Relaxed structures: amorphous Sb24As22Ge17S37

A learned potential made each cell by melting and quenching, and DFT then relaxed it at 0 K.

A cell of the glass, with its volume free (22 As, 17 Ge, 37 S and 24 Sb atoms), relaxed in r2SCAN+rVV10:
100
Lattice="14.0026 0 0 0 14.0026 0 0 0 14.0026" pbc="T T T"
S 4.285 6.364 0.23
S 12.982 5.417 0.522
S 4 13.959 0.953
S 11.591 13.793 1.173
Sb 5.968 10.611 1.305
As 7.832 0.07 1.423
Ge 13.709 0.356 1.406
Sb 9.528 10.361 1.382
Ge 11.94 11.541 1.434
Sb 5.895 3.7 1.492
S 1.475 8.173 1.531
S 13.635 2.492 2.004
Ge 3.165 6.796 2.108
Sb 3.166 2.929 2.158
S 3.617 10.794 2.29
As 8.488 7.23 2.37
As 6.745 1.642 2.963
Ge 0.314 11.229 2.966
As 6.848 12.468 3.041
S 0.875 13.464 3.031
S 9.81 4.204 3.149
S 2.242 5.022 3.124
As 6.692 8.721 3.077
Sb 4.61 0.113 3.335
As 12.17 8.69 3.536
Sb 9.916 1.765 3.624
Ge 8.97 11.212 3.753
Sb 7.633 5.137 3.899
As 4.763 7.44 3.868
As 12.955 5.602 4.269
Sb 3.379 9.659 4.431
As 0.254 7.681 4.594
S 10.635 12.454 4.575
S 12.126 1.715 4.786
As 10.939 6.96 4.824
Ge 11.804 10.586 5.135
As 8.727 9.299 5.27
S 13.814 11.426 5.436
S 5.063 3.866 5.477
S 5.183 10.997 5.546
S 8.91 1.623 5.918
S 0.505 2.699 6.388
Ge 13.221 4.555 6.482
Ge 6.761 9.774 6.612
Ge 10.999 1.947 6.676
Sb 8.138 6.09 6.692
Sb 3.637 5.239 6.948
As 5.897 7.539 7.041
Ge 13.639 7.946 6.954
As 10.423 9.904 7.011
Sb 1.812 13.763 7.117
As 11.224 7.613 7.228
Sb 6.702 3.584 7.361
S 11.208 4.067 7.382
S 3.49 1.461 7.489
Sb 1.413 9.91 7.577
Sb 5.931 13.434 7.653
Ge 2.099 3.223 7.931
S 0.247 5.96 7.921
S 11.582 0.567 8.369
S 2.963 8.156 8.497
As 7.303 11.259 8.485
As 3.729 12.109 8.505
As 9.774 13.15 8.466
S 5.076 4.619 8.897
Sb 5.79 7.905 9.696
S 8.31 8.083 9.703
S 0.27 10.576 9.741
Sb 0.65 0.079 9.77
S 6.246 0.427 9.882
S 8.912 2.797 9.93
As 5.45 10.628 9.868
Ge 8.484 0.577 10.016
As 1.333 2.645 10.284
Sb 10.718 11.205 10.26
S 13.328 3.702 10.434
Sb 1.56 7.754 10.463
As 3.114 13.19 10.63
S 3.066 5.883 10.938
Ge 1.826 11.227 11.314
Ge 8.554 8.753 11.804
S 11.949 12.588 11.847
S 2.881 9.315 11.89
S 8.84 10.96 11.879
Sb 12.167 2.214 12.115
S 8.972 0.339 12.203
Ge 8.615 2.595 12.199
Sb 5.949 2.697 12.787
S 10.048 7.485 12.88
S 6.712 8.243 12.985
S 10.386 3.613 13.132
Ge 2.515 5.571 13.071
As 12.638 10.834 13.093
Sb 2.372 2.952 13.351
S 0.681 13.97 13.369
Sb 6.003 13.866 13.474
Sb 0.383 7.165 13.611
As 0.909 11.702 13.556
Sb 8.053 6.321 13.842
Ge 13.771 3.38 13.949

A cell of the glass, with its volume free (22 As, 17 Ge, 37 S and 24 Sb atoms), relaxed in r2SCAN+rVV10:
100
Lattice="13.8405 0 0 0 13.8405 0 0 0 13.8405" pbc="T T T"
S 4.822 13.137 0.225
Ge 10.292 5.631 0.442
Ge 1.227 2.111 0.5
S 0.179 4.109 0.512
S 3.711 8.802 0.477
S 12.268 9.526 0.528
Ge 10.552 10.988 0.453
Ge 3.498 4.951 0.644
S 5.657 5.514 0.829
Ge 2.291 7.115 0.982
S 11.129 13.083 0.996
As 8.696 4.123 1.422
Ge 13.297 12.978 1.501
S 8.766 10.523 1.628
S 7.006 1.585 1.698
As 3.345 2.637 1.701
As 12.11 6.333 1.937
S 13.547 1.313 1.957
Ge 8.39 8.215 1.979
Sb 6.625 13.053 2.316
As 10.46 2.741 2.362
Sb 3.006 13.626 2.871
S 1.404 7.478 3.023
Sb 2.623 10.762 2.95
S 5.181 10.346 3.241
As 10.59 7.774 3.283
S 13.726 11.821 3.337
As 8.004 5.418 3.36
As 11.857 4.434 3.542
S 8.824 13.7 3.902
Sb 2.504 5.493 4.037
Ge 8.934 2.163 4.235
S 4.766 6.532 4.195
As 6.875 3.528 4.442
Sb 11.069 10.734 4.375
As 5.115 13.809 4.409
As 10.096 5.777 4.695
Sb 0.973 0.335 4.81
As 5.256 11.455 5.216
Ge 11.968 1.536 5.481
As 12.983 9.271 5.596
As 2.948 10.619 5.61
S 8.917 10.422 5.664
S 2.578 1.984 5.957
Sb 5.371 8.142 5.974
S 1.142 5.478 6.11
As 11.329 12.903 6.138
S 9.889 2.349 6.224
As 7.789 6.954 6.193
Sb 8.664 12.786 6.256
Ge 1.45 12.313 6.633
Sb 4.587 4.339 6.737
As 7.258 4.56 6.707
Sb 1.868 7.574 7.134
Sb 11.757 7.436 7.181
As 13.705 10.609 7.493
As 12.937 2.059 7.801
S 4.251 6.669 7.75
Ge 1.566 1.874 7.912
S 5.009 13.05 8.034
As 11.767 11.904 8.332
Sb 9.123 7.52 8.471
S 6.735 10.131 8.49
S 7.291 1.843 8.631
As 9.775 4.263 8.736
S 3.063 9.893 8.728
As 1.793 13.42 8.834
Sb 12.408 4.398 9.009
Ge 4.876 11.121 9.124
Ge 13.19 13.783 9.175
S 2.032 3.521 9.37
Sb 9.665 1.693 9.451
S 1.227 7.19 9.547
Ge 13.081 8.444 9.46
Ge 6.097 0.334 9.709
Sb 4.507 3.634 9.675
S 4.34 1.324 10.626
Sb 7.524 9.072 10.571
S 13.558 10.269 10.805
Sb 8.958 5.407 11.001
Sb 5.391 7.163 10.967
S 11.703 7.537 11.133
Sb 3.036 8.955 11.078
S 7.424 13.061 11.077
S 12.85 0.602 11.334
S 4.353 11.353 11.298
S 7.406 3.659 11.888
Ge 11.953 9.516 12.145
S 10.239 10.934 12.06
Sb 1.29 0.326 12.249
Sb 0.649 5.149 12.166
As 11.041 4.33 12.311
S 3.088 4.741 12.259
Sb 9.33 2.192 12.36
Ge 6.351 11.594 12.595
S 0.718 7.378 13.235
S 9.112 7.464 13.688
S 0.85 12.272 13.736
Sb 5.289 1.726 13.783
Sb 5.933 7.808 13.773

A cell of the glass, with its volume free (22 As, 17 Ge, 37 S and 24 Sb atoms), relaxed in r2SCAN+rVV10:
100
Lattice="13.9998 0 0 0 13.9998 0 0 0 13.9998" pbc="T T T"
S 13.855 0.968 0.54
Ge 13.748 3.246 0.467
Sb 2.537 9.724 0.75
S 3.916 13.314 0.755
S 8.392 5.25 0.932
As 13.787 6.771 0.904
As 7.623 12.142 0.877
As 2.203 6.026 1.091
Sb 8.878 1.391 1.291
As 0.09 9.18 1.551
Sb 10.331 4.02 1.803
Sb 6.235 9.983 1.768
Sb 11.274 12.051 1.833
Sb 1.929 1.438 1.876
S 0.646 3.471 2.536
Sb 3.931 11.593 2.503
S 6.054 6.545 2.746
S 4.536 3.205 3.034
S 11.138 0.158 3.091
S 9.516 8.016 3.106
Ge 2.646 6.647 3.418
Sb 13.342 13.095 3.529
S 6.563 0.398 3.654
Ge 7.763 7.075 4.091
S 3.168 8.786 4.051
Sb 4.763 5.27 4.42
S 0.573 6.556 4.441
Ge 6.905 10.394 4.357
S 8.881 11.527 4.366
S 2.947 0.322 4.512
Ge 4.798 1.473 4.495
Sb 10.859 6.388 4.481
S 8.699 5.299 5.112
S 12.496 11.511 5.237
Sb 8.399 13.724 5.355
As 5.355 11.898 5.531
S 6.973 8.49 5.624
S 2.294 3.676 5.781
S 12.7 4.123 6.185
Ge 0.662 5.172 6.178
S 1.898 11.585 6.214
As 3.39 8.283 6.272
S 11.108 7.849 6.507
S 13.947 0.562 6.642
S 5.29 2.055 6.622
Sb 0.74 8.584 6.799
Ge 3.83 10.623 6.955
Ge 12.842 12.664 7.129
Sb 2.294 13.877 7.102
As 6.853 12.683 7.305
Ge 3.83 3.606 7.427
As 8.224 10.639 7.649
As 10.561 13.366 7.86
S 0.841 6.362 8.034
Sb 7.297 4.108 8.082
S 5.081 5.327 8.071
S 10.357 2.93 8.386
Ge 10.795 6.647 8.381
Sb 12.344 4.413 8.622
Ge 0.118 11.58 8.968
S 0.872 9.46 9.146
S 2.706 2.83 9.158
Sb 6.426 9.256 9.154
As 9.921 11.449 9.267
Sb 4.443 11.368 9.446
Ge 10.996 1.113 9.561
Sb 8.419 6.368 9.568
S 1.681 13.02 9.554
As 6.543 1.967 9.679
S 11.581 8.231 9.823
S 12.937 1.514 10.526
Ge 4.413 2.753 10.635
S 12.671 11.643 10.667
Sb 8.002 12.675 10.679
Sb 3.14 9.363 11.045
As 9.352 0.865 11.447
As 10.023 5.116 11.37
As 7.794 2.769 11.649
S 4.886 4.724 11.593
Ge 11.652 7.04 11.752
Ge 7.002 9.387 11.817
Sb 13.735 13.518 11.904
S 3.508 1.239 12.024
As 0.046 7.284 12.481
S 5.036 10.252 12.648
As 1.586 10.95 12.575
S 6.907 7.264 12.693
S 1.215 3.845 12.834
Sb 8.996 10.971 12.825
As 13.512 9.647 13.141
Ge 8.948 6.454 13.152
Sb 5.808 13.14 13.174
As 11.378 12.892 13.289
As 10.768 1.261 13.385
S 10.481 8.049 13.462
As 6.729 1.849 13.685
Ge 2.945 2.684 13.703
As 11.792 4.289 13.7
As 3.61 7.545 13.923
Sb 5.118 4.199 13.991

A cell of the glass, with its volume free (22 As, 17 Ge, 37 S and 24 Sb atoms), relaxed in r2SCAN+rVV10:
100
Lattice="13.8676 0 0 0 13.8676 0 0 0 13.8676" pbc="T T T"
S 4.799 7.823 0.001
S 2.512 0.296 0.172
S 13.469 12.099 0.167
Ge 7.386 5.433 0.694
As 11.274 6.693 0.831
Ge 13.342 0.387 0.921
As 9.072 3.66 0.933
As 12.801 4.733 0.941
S 9.698 10.764 0.961
S 11.121 0.781 1.092
Sb 12.876 8.8 1.197
S 6.153 10.507 1.205
Sb 4.873 13.834 1.155
Ge 5.288 4.144 1.434
S 7.829 7.338 1.788
Sb 2.771 5.144 1.986
Ge 7.877 11.614 2.039
S 7.537 13.727 2.321
Sb 4.564 7.424 2.45
As 3.08 9.631 2.967
Sb 10.511 9.99 3.159
As 13.812 10.954 3.186
As 0.081 0.662 3.369
S 13.372 7.459 3.359
As 5.922 2.969 3.498
Sb 10.851 6.602 3.505
As 1.67 12.669 3.456
As 4.495 0.972 3.597
Sb 9.421 3.031 3.684
S 11.585 4.234 3.694
As 11.811 12.298 3.69
S 8.301 10.572 4.021
Sb 5.01 11.211 4.012
Sb 2.198 2.207 4.207
S 8.182 5.129 4.186
As 2.336 8.339 4.935
Sb 13.708 9.25 5.196
Sb 6.032 8.841 5.445
Ge 2.011 12.689 5.896
S 9.348 13.221 5.87
Sb 4.931 3.498 6.03
S 13.804 3.823 6.168
S 2.194 0.991 6.428
S 10.116 2.825 6.388
Sb 7.029 5.484 6.358
Sb 11.514 12.104 6.393
As 3.462 5.738 6.548
As 4.083 11.612 6.477
As 3.668 9.202 6.814
Ge 7.204 12.144 6.75
S 10.955 6.038 7.004
S 12.455 0.362 7.105
Ge 11.81 3.981 7.189
S 7.353 9.864 7.236
S 7.217 1.628 7.323
S 0.69 11.52 7.361
Ge 1.29 5.059 7.476
S 0.451 7.205 7.464
Ge 9.448 0.869 7.691
Ge 12.333 6.961 8.482
Sb 7.754 3.665 8.574
S 11.693 9.08 8.676
As 4.614 6.06 8.765
Sb 0.268 13.433 8.942
As 5.11 3.649 9.149
S 7.647 12.66 9.088
S 8.385 7.332 9.201
S 11.908 3.524 9.402
Sb 1.862 8.683 9.696
As 1.217 4.505 9.852
Ge 9.779 8.935 9.891
S 12.151 12.441 9.995
Sb 5.147 11.363 10.079
As 12.809 5.374 10.377
Ge 8.663 11.133 10.422
S 3.159 1.356 10.525
As 2.811 6.272 10.462
Sb 10.227 0.793 10.762
S 1.742 12.029 10.978
Sb 9.231 5.929 11.106
S 3.91 9.203 11.12
S 6.866 9.973 11.126
S 8.249 2.203 11.294
S 0.068 8.501 11.431
Sb 4.142 3.262 11.7
S 10.276 8.052 11.92
Ge 2.992 13.52 11.967
S 5.096 12.687 12.134
Sb 11.978 11.322 12.233
S 7.068 5.871 12.349
As 9.535 12.536 12.299
Ge 11.453 1.787 12.948
S 13.722 1.689 12.986
As 10.946 4.184 13.233
Sb 1.237 5.368 13.404
Ge 1.066 8.031 13.425
Ge 8.101 1.553 13.525
Sb 3.21 9.746 13.46
As 5.66 2.244 13.731
Ge 7.275 8.801 13.828

A cell of the glass, with its volume free (22 As, 17 Ge, 37 S and 24 Sb atoms), relaxed in r2SCAN+rVV10:
100
Lattice="13.7993 0 0 0 13.7993 0 0 0 13.7993" pbc="T T T"
S 6.262 0.224 0.19
S 2.579 7.499 0.155
Sb 12.718 10.766 0.153
Ge 4.21 1.126 0.484
Sb 4.553 8.695 0.771
S 12.777 4.156 0.867
Sb 8.874 10.632 0.944
S 1.631 11.511 1.121
As 11.067 2.694 1.289
S 7.257 4.336 1.255
Ge 7.171 6.568 1.27
Sb 10.812 6.393 1.479
S 9.242 0.512 2.085
As 1.28 2.454 2.132
Sb 1.137 8.317 2.248
Ge 7.059 0.229 2.287
As 2.876 0.564 2.427
Sb 2.908 4.61 2.366
S 5.323 6.972 2.48
S 8.773 7.467 2.501
Ge 12.221 11.317 2.759
As 9.954 4.222 2.865
S 10.037 10.795 3.134
S 12.555 13.572 3.07
S 6.356 12.096 3.165
S 6.446 1.983 3.485
Sb 3.474 9.466 3.665
As 1.404 6.21 3.987
Ge 4.363 1.476 4.147
As 12.016 4.075 4.238
As 13.538 10.011 4.35
S 11.608 7.542 4.49
As 3.598 3.709 4.822
Sb 6.996 8.877 4.838
Sb 1.831 11.562 4.853
Ge 12.294 0.22 5.244
As 9.001 13.519 5.25
As 3.11 7.406 5.375
Ge 6.549 12.577 5.403
Sb 5.59 6.305 5.478
Sb 1.069 3.2 5.607
Ge 11.266 9.606 5.724
As 8.857 2.111 5.842
S 4.583 13.727 5.824
As 11.335 2.41 5.91
As 11.77 5.867 5.951
As 0.81 0.502 6.131
S 5.974 10.604 6.361
Sb 9.118 5.567 6.523
As 8.951 8.196 6.573
As 10.802 12.671 6.751
Sb 0.949 8.425 7.032
S 5.842 2.83 7.103
S 2.139 10.591 7.12
As 2.197 4.196 7.787
S 12.608 9.669 7.86
S 5.541 6.341 8.048
Ge 8.803 1.781 8.303
Sb 3.755 2.039 8.317
S 9.162 10.654 8.327
Sb 0.262 13.363 8.504
Sb 7.46 8.811 8.673
S 7.353 0.11 8.8
Sb 11.256 0.742 8.758
Ge 6.063 4.269 8.784
Ge 9.839 5.664 9.144
S 4.499 12.316 9.229
Sb 0.259 3.378 9.447
As 12.318 6.15 9.502
Sb 2.04 7.29 9.522
Ge 8.619 12.258 9.741
As 8.308 3.733 9.799
S 4.01 8.747 9.902
S 1.298 1.164 10.002
Sb 11.7 8.729 9.967
S 4.612 3.356 10.234
S 8.7 7.298 10.217
Ge 3.514 10.812 10.46
S 10.567 12.984 10.518
S 1.431 11.374 11.129
Ge 5.67 13.095 11.179
S 11.438 2.907 11.371
S 7.403 11.413 11.362
Sb 0.313 8.288 11.568
As 1.239 4.491 11.707
As 7.937 2.49 11.932
S 5.634 5.787 11.901
As 12.927 5.861 11.881
S 4.498 11.173 12.528
S 2.873 0.444 12.6
Sb 6.745 7.786 12.762
Ge 10.007 3.49 12.949
Ge 2.461 12.09 13.039
Ge 6.311 3.976 13.062
S 9.789 5.767 13.09
Sb 0.216 2.486 13.295
S 10.571 9.559 13.404
S 4.225 3.241 13.548
S 11.995 13.109 13.557
Sb 9.559 13.26 13.605

A cell of the glass, with its volume free (22 As, 17 Ge, 37 S and 24 Sb atoms), relaxed in r2SCAN+rVV10:
100
Lattice="13.9713 0 0 0 13.9713 0 0 0 13.9713" pbc="T T T"
As 4.166 6.581 0.175
Sb 13.924 4.278 0.449
Sb 9.832 10.48 0.613
Sb 4.569 9.16 0.842
Sb 10.57 0.815 1.179
S 2.45 12.422 1.168
As 12.414 10.003 1.301
Ge 0.071 6.79 1.398
Sb 4.85 13.257 1.707
S 12.976 0.346 1.923
S 4.178 1.578 2.039
As 7.363 5.578 2.041
Sb 2.156 10.088 2.085
Sb 10.055 5.121 2.245
Sb 11.734 7.675 2.361
As 9.723 12.539 2.356
Sb 7.929 8.128 2.819
S 13.475 3.619 2.864
S 1.635 6.614 3.039
As 5.333 8.198 3.346
Sb 12.089 11.771 3.401
Sb 2.278 1.379 3.614
As 10.626 2.776 3.682
As 4.807 5.851 3.789
S 8.515 1.928 4
Ge 0.926 4.778 4.122
S 5.028 12.675 4.105
S 10.639 10.103 4.545
Ge 6.408 3 4.552
S 2.726 3.578 4.692
S 1.842 12.228 4.886
S 10.777 4.439 5.208
Sb 12.025 8.135 5.199
Ge 6.758 5.422 5.336
As 8.402 7.34 5.301
S 0.263 9.279 5.38
As 3.524 13.701 5.419
As 4.827 9.251 5.504
S 0 5.564 6.051
Sb 3.698 6.826 6.095
Sb 13.878 12.972 6.232
Sb 8.567 0.812 6.34
S 7.704 10.865 6.372
S 0.857 1.287 6.457
S 6.322 1.647 6.525
As 6.918 8.746 6.722
Ge 12.315 4.162 6.844
S 5.573 5.794 7.293
Ge 0.228 9.53 7.66
As 11.395 11.293 7.659
S 9.627 2.599 7.812
Ge 8.677 4.817 7.916
S 11.015 5.754 8.027
Ge 13.554 2.237 8.066
As 11.881 8.944 8.229
Ge 9.039 11.093 8.152
As 0.911 11.767 8.441
S 12.089 0.604 8.479
As 2.576 4.584 8.84
S 8.641 13.235 8.834
S 1.735 8.326 8.865
Sb 0.523 6.234 9.458
S 8.471 9.506 9.606
S 5.377 11.817 9.671
S 2.785 0.9 9.775
Ge 10.427 1.626 9.913
As 6.453 1.776 10.046
Sb 12.65 12.049 9.964
Sb 1.183 2.748 10.237
S 8.62 5.112 10.281
Ge 10.854 5.305 10.319
Ge 6.893 13.343 10.289
As 4.455 4.939 10.443
S 11.927 3.378 10.55
As 12.424 9.351 10.602
S 5.735 8.3 10.729
Ge 10.053 9.663 11.204
Ge 4.348 1.561 11.281
Ge 5.335 10.37 11.41
Sb 3.591 7.257 11.543
S 0.698 6.101 11.865
Sb 7.905 2.538 12.166
S 3.334 10.26 12.348
As 10.267 11.824 12.321
As 3.761 3.629 12.432
Sb 11.73 6.849 12.408
Ge 7.975 12.642 12.355
S 9.451 7.957 12.54
Sb 2.327 12.852 12.461
S 4.691 13.866 12.712
S 11.543 0.758 12.862
S 6.765 10.909 13.098
S 13.766 11.899 13.063
S 1.314 1.114 13.274
As 6.552 5.958 13.649
Ge 13.447 0.002 13.745
S 7.925 0.474 13.74
As 5.877 3.551 13.715
Sb 11.084 4.257 13.703
Sb 0.587 9.004 13.891
